Relaxed surfaces of Cs2Rb2Ta2Ge4O15 (C2)

Miller indices refer to the conventional cell with roughly a = 9.7 Å, b = 5.6 Å, c = 16.6 Å, beta = 101.2°. A slab's termination, or an adsorbate's site, needn't be the most stable one. Unless it was free, the lattice is the bulk crystal's, which may come from another functional.

A (001) slab (2 Cs, 4 Ge, 15 O, 2 Rb and 2 Ta atoms), relaxed in r2SCAN:
25
Lattice="5.5291 0 0 2.7646 4.8813 0 0 0 29.6286" pbc="T T F"
Cs 2.679 1.689 8.205
O 2.962 4.85 8.273
Ge 5.339 0.008 9.913
O 6.549 4.071 10.23
O 5.013 1.658 10.502
O 3.793 4.157 10.974
Ta 5.406 3.236 11.524
O 1.466 2.333 12.319
O 5.736 4.75 12.87
Ge 2.789 1.577 13.135
O 4.304 2.426 13.112
Rb 2.829 4.811 13.912
O 2.191 1.656 14.814
Rb 5.594 3.382 15.717
O 4.304 0.885 16.516
Ge 2.789 1.734 16.493
O 2.971 3.443 16.759
O 1.466 0.978 17.31
Ta 5.406 0.076 18.105
O 6.558 4.036 18.654
O 5.013 1.653 19.127
O 3.784 4.122 19.398
Ge 5.339 3.303 19.716
Cs 2.679 1.623 21.424
O 5.727 3.343 21.356
